Relaxed structures from a DFT study of one Pt atom on free-standing monolayer 1H-MoS2 with a 21.8° tilt boundary of pentagons and heptagons, with S-S bonds

They can include metastable forms and reference structures, such as a clean host or a free molecule. Learned potentials proposed many of the starting structures, and made any amorphous part.

A slab (Mo40PtS80), relaxed in r2SCAN+rVV10:
121
Lattice="16.932 0 0 0 20.971 0 0 0 17" pbc="T T F"
S 2.384 8.174 6.747
S 10.826 8.184 6.743
S 5.475 9.029 6.702
S 13.929 9.035 6.69
S 5.475 11.942 6.702
S 13.929 11.935 6.691
S 2.384 12.797 6.747
S 10.827 12.787 6.744
S 6.602 1.037 6.795
S 1.811 4.972 6.845
S 10.259 4.99 6.82
S 4.821 6.029 6.827
S 13.272 6.051 6.818
S 7.924 7.146 6.809
S 16.4 7.175 6.802
S 8.413 10.485 6.804
S 16.883 10.485 6.791
S 7.925 13.825 6.809
S 16.4 13.796 6.803
S 4.821 14.942 6.827
S 13.272 14.92 6.819
S 1.811 15.999 6.846
S 10.259 15.981 6.82
S 6.603 19.934 6.796
S 3.705 0 6.902
S 12.168 0 6.946
S 15.076 1.046 6.919
S 9.7 1.779 6.918
S 4.166 3.029 6.869
S 12.673 3.036 6.863
S 7.272 3.96 6.861
S 15.733 4.008 6.884
S 7.272 17.011 6.861
S 15.733 16.962 6.885
S 4.166 17.941 6.869
S 12.673 17.935 6.864
S 9.7 19.192 6.918
S 15.076 19.924 6.919
S 1.183 1.754 7.085
S 1.183 19.217 7.085
Mo 6.098 7.385 8.338
Mo 14.559 7.404 8.329
Mo 0.619 8.681 8.313
Mo 9.07 8.664 8.321
Mo 3.77 9.321 8.306
Mo 12.225 9.323 8.3
Mo 6.504 10.485 8.31
Mo 14.966 10.485 8.297
Mo 3.77 11.649 8.307
Mo 12.225 11.648 8.3
Mo 0.62 12.29 8.313
Mo 9.071 12.307 8.321
Mo 6.098 13.586 8.339
Mo 14.559 13.567 8.33
Mo 7.94 2.243 8.435
Mo 10.871 3.3 8.425
Mo 5.437 4.35 8.411
Mo 13.892 4.403 8.422
Mo 0.035 5.446 8.381
Mo 8.488 5.396 8.375
Mo 2.989 6.402 8.366
Mo 11.435 6.409 8.352
Mo 2.99 14.569 8.367
Mo 11.435 14.562 8.353
Mo 0.036 15.524 8.382
Mo 8.488 15.575 8.375
Mo 5.437 16.62 8.411
Mo 13.892 16.567 8.423
Mo 10.871 17.671 8.425
Mo 7.94 18.727 8.436
Mo 10.376 0 8.475
Mo 4.809 1.407 8.481
Mo 13.244 1.434 8.52
Mo 2.406 3.301 8.472
Mo 2.406 17.669 8.472
Mo 13.244 19.537 8.521
Mo 4.809 19.564 8.481
Mo 2.082 0 8.588
Mo 16.308 2.423 8.582
Mo 16.308 18.548 8.582
Pt 16.631 0 9.757
S 8.403 10.485 9.826
S 16.87 10.485 9.817
S 10.252 5.062 9.944
S 4.826 6.098 9.912
S 13.258 6.14 9.909
S 7.923 7.196 9.877
S 16.394 7.247 9.871
S 2.377 8.239 9.902
S 10.83 8.237 9.899
S 5.463 9.057 9.928
S 13.921 9.067 9.92
S 5.463 11.914 9.929
S 13.922 11.904 9.921
S 2.377 12.731 9.902
S 10.83 12.734 9.9
S 16.394 13.724 9.872
S 7.923 13.775 9.877
S 13.259 14.831 9.91
S 4.827 14.873 9.913
S 10.253 15.908 9.945
S 9.695 1.828 9.975
S 4.212 3.096 10.044
S 12.627 3.143 10.045
S 7.285 4.013 9.951
S 15.728 4.219 10.013
S 1.802 5.084 9.969
S 1.803 15.887 9.969
S 15.728 16.751 10.013
S 7.285 16.957 9.952
S 12.627 17.827 10.046
S 4.213 17.874 10.044
S 9.695 19.143 9.975
S 3.808 0 10.131
S 12.141 0 10.066
S 6.651 1.041 10.116
S 1.249 1.864 10.142
S 1.249 19.107 10.142
S 6.651 19.93 10.116
S 14.946 1.416 10.309
S 14.946 19.555 10.31

A slab (Mo40PtS80), relaxed in r2SCAN+rVV10:
121
Lattice="16.932 0 0 0 20.971 0 0 0 17" pbc="T T F"
S 2.368 8.184 6.741
S 10.817 8.189 6.741
S 5.462 9.033 6.701
S 13.92 9.035 6.691
S 5.462 11.939 6.702
S 13.92 11.937 6.692
S 2.368 12.787 6.743
S 10.817 12.782 6.743
S 6.632 1.047 6.828
S 7.263 4.003 6.849
S 1.811 4.978 6.848
S 10.253 4.992 6.825
S 4.807 6.042 6.824
S 13.264 6.049 6.818
S 7.915 7.165 6.811
S 16.39 7.175 6.805
S 8.399 10.486 6.802
S 16.87 10.486 6.79
S 7.915 13.807 6.813
S 16.39 13.796 6.807
S 4.807 14.928 6.826
S 13.264 14.922 6.821
S 10.252 15.979 6.828
S 6.632 19.922 6.828
S 3.729 -0.001 6.902
S 12.198 -0.001 6.934
S 15.093 1.046 6.918
S 9.702 1.76 6.941
S 4.176 3.035 6.87
S 12.671 3.034 6.867
S 15.734 4.007 6.884
S 1.81 15.993 6.85
S 7.262 16.967 6.851
S 15.734 16.963 6.887
S 4.175 17.935 6.871
S 12.67 17.936 6.869
S 9.701 19.21 6.942
S 15.092 19.924 6.92
S 1.201 1.754 7.087
S 1.2 19.216 7.089
Mo 6.085 7.398 8.338
Mo 14.549 7.406 8.329
Mo 0.61 8.684 8.313
Mo 9.063 8.675 8.321
Mo 3.752 9.329 8.306
Mo 12.212 9.327 8.3
Mo 6.491 10.485 8.31
Mo 14.955 10.485 8.298
Mo 3.752 11.642 8.307
Mo 12.212 11.644 8.302
Mo 0.61 12.286 8.314
Mo 9.063 12.295 8.323
Mo 6.085 13.573 8.34
Mo 14.549 13.565 8.331
Mo 7.907 2.311 8.44
Mo 10.871 3.302 8.428
Mo 5.434 4.373 8.412
Mo 13.892 4.403 8.423
Mo 0.03 5.448 8.381
Mo 8.477 5.419 8.376
Mo 2.979 6.422 8.366
Mo 11.428 6.419 8.353
Mo 2.979 14.549 8.368
Mo 11.428 14.552 8.355
Mo 0.03 15.523 8.383
Mo 8.477 15.552 8.378
Mo 5.433 16.598 8.414
Mo 13.892 16.568 8.425
Mo 10.87 17.669 8.43
Mo 7.907 18.659 8.441
Mo 10.441 0 8.481
Mo 4.822 1.413 8.483
Mo 13.258 1.431 8.521
Mo 2.418 3.307 8.472
Mo 2.417 17.664 8.474
Mo 13.258 19.54 8.523
Mo 4.822 19.557 8.484
Mo 2.104 0 8.59
Mo 16.322 2.423 8.581
Mo 16.321 18.547 8.583
Pt 16.651 0 9.753
S 8.39 10.485 9.83
S 16.857 10.485 9.819
S 10.247 5.066 9.942
S 4.812 6.112 9.916
S 13.252 6.139 9.91
S 7.913 7.215 9.876
S 16.384 7.247 9.869
S 2.361 8.249 9.907
S 10.821 8.242 9.902
S 5.45 9.06 9.93
S 13.912 9.066 9.92
S 5.45 11.91 9.931
S 13.913 11.904 9.922
S 2.361 12.721 9.908
S 10.82 12.728 9.904
S 16.384 13.723 9.871
S 7.913 13.756 9.878
S 13.252 14.832 9.912
S 4.812 14.858 9.918
S 10.246 15.905 9.945
S 9.695 1.811 9.963
S 4.221 3.103 10.045
S 12.627 3.141 10.045
S 7.276 4.061 9.967
S 15.728 4.216 10.013
S 1.801 5.089 9.966
S 1.801 15.881 9.968
S 15.728 16.754 10.015
S 7.275 16.91 9.969
S 12.626 17.83 10.048
S 4.221 17.868 10.047
S 9.695 19.161 9.964
S 3.834 0 10.135
S 12.173 0.001 10.083
S 6.68 1.056 10.085
S 1.265 1.866 10.141
S 1.265 19.105 10.143
S 6.679 19.915 10.085
S 14.963 1.415 10.307
S 14.963 19.556 10.309

A slab (Mo40PtS80), relaxed in r2SCAN+rVV10:
121
Lattice="16.932 0 0 0 20.971 0 0 0 17" pbc="T T F"
S 3.624 0.002 6.929
S 12.32 0.003 6.947
S 6.592 1.049 6.88
S 15.126 1.488 6.858
S 4.192 3.084 6.906
S 12.628 3.157 6.926
S 7.268 4.013 6.942
S 15.743 4.319 6.941
S 10.23 5.031 6.939
S 1.826 5.109 6.934
S 4.83 6.08 6.949
S 13.23 6.156 6.942
S 16.393 7.311 6.948
S 2.384 8.249 6.9
S 10.803 8.224 6.907
S 5.471 9.045 6.874
S 13.895 9.068 6.867
S 5.472 11.922 6.869
S 13.895 11.898 6.863
S 2.384 12.718 6.893
S 10.802 12.744 6.9
S 16.392 13.657 6.939
S 7.915 13.785 6.948
S 13.23 14.814 6.932
S 4.83 14.889 6.939
S 1.825 15.862 6.923
S 10.23 15.941 6.929
S 15.742 16.654 6.931
S 7.268 16.958 6.931
S 12.628 17.817 6.917
S 4.191 17.889 6.897
S 15.126 19.487 6.853
S 6.59 19.923 6.875
S 9.703 1.753 6.994
S 1.227 1.906 7.002
S 7.915 7.183 6.957
S 8.394 10.483 6.968
S 16.853 10.483 6.96
S 1.227 19.069 6.996
S 9.701 19.223 6.989
Mo 1.869 0 8.5
Mo 10.524 0.002 8.5
Pt 15.713 0 8.501
Mo 4.749 1.418 8.502
Mo 13.344 1.549 8.502
Mo 7.894 2.289 8.502
Mo 16.366 2.627 8.502
Mo 10.843 3.305 8.501
Mo 2.429 3.377 8.501
Mo 5.439 4.37 8.5
Mo 13.871 4.51 8.5
Mo 8.465 5.415 8.498
Mo 0.064 5.601 8.498
Mo 11.404 6.438 8.495
Mo 3.007 6.465 8.496
Mo 6.098 7.403 8.493
Mo 14.545 7.455 8.493
Mo 0.627 8.736 8.49
Mo 9.054 8.68 8.49
Mo 3.764 9.339 8.489
Mo 12.197 9.328 8.488
Mo 6.502 10.485 8.487
Mo 14.944 10.485 8.486
Mo 3.763 11.631 8.484
Mo 12.197 11.643 8.484
Mo 0.627 12.234 8.485
Mo 9.054 12.291 8.484
Mo 14.544 13.515 8.485
Mo 6.098 13.567 8.485
Mo 3.006 14.505 8.486
Mo 11.404 14.533 8.485
Mo 0.063 15.369 8.487
Mo 8.465 15.556 8.487
Mo 13.87 16.461 8.489
Mo 5.438 16.6 8.489
Mo 2.429 17.593 8.492
Mo 10.842 17.666 8.492
Mo 16.366 18.344 8.495
Mo 7.892 18.68 8.495
Mo 13.344 19.422 8.497
Mo 4.748 19.552 8.497
S 9.704 1.752 10.009
S 1.228 1.905 10.002
S 4.83 6.086 10.044
S 7.915 7.19 10.03
S 16.393 7.318 10.04
S 8.394 10.487 10.005
S 16.852 10.487 10.013
S 16.392 13.655 10.031
S 7.915 13.782 10.022
S 13.229 14.809 10.041
S 4.829 14.885 10.034
S 10.229 15.935 10.047
S 15.742 16.647 10.049
S 7.268 16.952 10.049
S 1.227 19.062 9.996
S 9.701 19.217 10.003
S 6.593 1.046 10.123
S 15.126 1.487 10.147
S 4.192 3.085 10.097
S 12.628 3.159 10.077
S 7.269 4.016 10.059
S 15.743 4.323 10.06
S 10.23 5.036 10.058
S 1.826 5.114 10.064
S 13.23 6.163 10.051
S 10.803 8.231 10.075
S 2.384 8.256 10.083
S 5.471 9.051 10.105
S 13.895 9.075 10.111
S 5.47 11.923 10.1
S 13.894 11.9 10.106
S 2.384 12.717 10.076
S 10.802 12.743 10.068
S 1.825 15.856 10.053
S 12.627 17.809 10.068
S 4.191 17.882 10.088
S 15.126 19.48 10.142
S 6.591 19.919 10.119
S 3.624 20.968 10.072
S 12.32 20.969 10.053

A slab (Mo40PtS80), relaxed in r2SCAN+rVV10:
121
Lattice="16.932 0 0 0 20.971 0 0 0 17" pbc="T T F"
S 6.566 1.036 6.848
S 6.566 19.931 6.845
S 3.604 0.001 6.933
S 15.117 1.487 6.858
S 4.189 3.077 6.906
S 12.637 3.16 6.923
S 15.749 4.321 6.942
S 10.244 5.031 6.937
S 1.833 5.1 6.932
S 13.244 6.16 6.945
S 2.409 8.237 6.915
S 10.819 8.223 6.914
S 5.491 9.043 6.882
S 13.913 9.07 6.877
S 5.491 11.926 6.88
S 13.912 11.899 6.875
S 2.408 12.733 6.913
S 10.819 12.747 6.912
S 16.409 13.658 6.95
S 13.244 14.81 6.942
S 1.831 15.871 6.929
S 10.244 15.94 6.935
S 15.748 16.651 6.939
S 12.636 17.811 6.922
S 4.188 17.894 6.904
S 15.116 19.485 6.857
S 12.294 0.001 6.96
S 9.71 1.769 6.975
S 1.215 1.903 6.998
S 7.287 3.966 6.957
S 4.851 6.066 6.955
S 7.931 7.168 6.962
S 16.411 7.312 6.952
S 8.415 10.485 6.982
S 16.873 10.485 6.973
S 7.931 13.803 6.96
S 4.85 14.904 6.953
S 7.286 17.005 6.955
S 1.214 19.069 6.997
S 9.71 19.203 6.975
Mo 1.849 0 8.501
Mo 10.47 0.001 8.501
Pt 15.7 0 8.502
Mo 4.743 1.411 8.501
Mo 13.335 1.551 8.502
Mo 7.934 2.217 8.5
Mo 16.359 2.624 8.502
Mo 10.853 3.304 8.501
Mo 2.422 3.367 8.502
Mo 5.45 4.348 8.501
Mo 13.879 4.51 8.501
Mo 8.485 5.391 8.5
Mo 0.075 5.597 8.501
Mo 3.025 6.437 8.5
Mo 11.418 6.433 8.499
Mo 6.117 7.388 8.499
Mo 14.562 7.453 8.499
Mo 0.643 8.733 8.499
Mo 9.072 8.669 8.498
Mo 3.793 9.328 8.497
Mo 12.214 9.327 8.497
Mo 6.522 10.485 8.496
Mo 14.961 10.485 8.497
Mo 3.792 11.643 8.496
Mo 12.213 11.643 8.496
Mo 0.642 12.238 8.497
Mo 9.072 12.302 8.496
Mo 14.561 13.518 8.497
Mo 6.117 13.583 8.496
Mo 3.024 14.534 8.497
Mo 11.418 14.537 8.497
Mo 0.074 15.374 8.498
Mo 8.485 15.579 8.497
Mo 13.878 16.46 8.499
Mo 5.449 16.623 8.498
Mo 2.421 17.603 8.499
Mo 10.853 17.667 8.499
Mo 16.359 18.347 8.5
Mo 7.933 18.752 8.5
Mo 13.335 19.42 8.501
Mo 4.741 19.559 8.5
S 12.293 0 10.043
S 9.71 1.769 10.026
S 1.216 1.903 10.005
S 7.287 3.966 10.044
S 4.851 6.068 10.044
S 7.931 7.169 10.035
S 16.41 7.315 10.047
S 8.415 10.486 10.011
S 16.873 10.486 10.022
S 16.409 13.657 10.044
S 7.931 13.802 10.033
S 4.85 14.903 10.041
S 7.286 17.003 10.042
S 1.215 19.067 10.004
S 9.709 19.202 10.026
S 3.605 -0.001 10.069
S 15.117 1.487 10.148
S 4.19 3.077 10.096
S 12.636 3.161 10.079
S 15.749 4.322 10.061
S 10.244 5.033 10.063
S 1.833 5.102 10.069
S 13.244 6.162 10.055
S 2.409 8.24 10.082
S 10.819 8.225 10.082
S 5.492 9.045 10.113
S 13.912 9.072 10.118
S 5.491 11.926 10.112
S 13.911 11.899 10.117
S 2.408 12.732 10.08
S 10.818 12.746 10.081
S 13.244 14.808 10.053
S 1.832 15.869 10.066
S 10.244 15.938 10.061
S 15.749 16.649 10.058
S 12.636 17.809 10.078
S 4.189 17.892 10.094
S 15.116 19.483 10.147
S 6.567 1.036 10.155
S 6.565 19.931 10.153
